Mg6OsS6O2 (I4/mmm)

This crystal was modelled from Mg6FeO8 (Fm-3m; itself a constructed crystal) by replacing 75% of the O by S in an ordered pattern, then replacing Fe by Os.

Method
We optimised the atoms and lattice with plane-wave HSE06 in our DFT code, keeping the symmetry. For comparison we relaxed it with r2SCAN (our DFT code) and the machine-learned potential PET-OMat-S.

Computing times, on virtual CPUs of a shared AMD EPYC server
Method | k-points | One run
HSE06 (our DFT code) | 5×5×5 | 63 s on 8 CPUs
HSE06 (VASP) | 2×2×2 | not given
r2SCAN (our DFT code) | 5×5×5 | 99 s on 1 CPU
TM (VASP) | 5×5×5 | not given
r2SCAN+rVV10 (VASP) | 5×5×5 | not given
HSE03 (our DFT code) | 3×3×3 | 61 s on 2 CPUs
PET-OMat-S | n/a | under 1 s on 1 CPU
One run is the wall time to compute the 15-atom cell from scratch, at fixed geometry with those k-points, plus any analysis of its bands, orbitals and charges, which differs between methods. Semilocal runs correct the energies, forces and stresses of HSE06 (VASP) for a coarse k-mesh, and a single run's time leaves them out.

A machine-learned potential finds that this structure, once disturbed, distorts and gains at least 60 meV per atom. Spin-orbit coupling is left out of the properties listed below, though the crystal holds Os. The formation energy's elemental references include the S8 molecule. The spins were started parallel, and another order may lie lower.

Structure
{"space_group": "I4/mmm (No. 139)", "abc_angstrom": [7.041, 7.041, 10.145], "angles": [90, 90, 90], "sites": [["S", "4d", 0, 0.5, 0.25], ["S", "8h", 0.244, 0.244, 0], ["O", "4e", 0, 0, 0.1962], ["Mg", "8f", 0.25, 0.25, 0.25], ["Mg", "4c", 0, 0.5, 0], ["Os", "2a", 0, 0, 0]]}

Stability
At 0 K, PET-OMat-S finds it unstable, with imaginary vibration at the zone centre (down to 203i cm⁻¹).

Properties
Property | HSE06 | r2SCAN | PET-OMat-S
Band gap (eV) | 1.85 | 0.76 | n/a
Formation energy (eV/atom) | −1.377 | −1.474 | n/a
Spin moment per atom (μB) | 0.13 | 0.13 | n/a
Volume per atom (Å³) | 16.77 | 16.82 | 17.08

In HSE06 the valence edge is mainly Os d and S p; the conduction edge is mainly Os d. PBEsol in the program Quantum ESPRESSO disagrees on the band gap, giving 0.10 eV. Local-orbital PBEsol in the program CP2K disagrees on the band gap, giving 0.17 eV.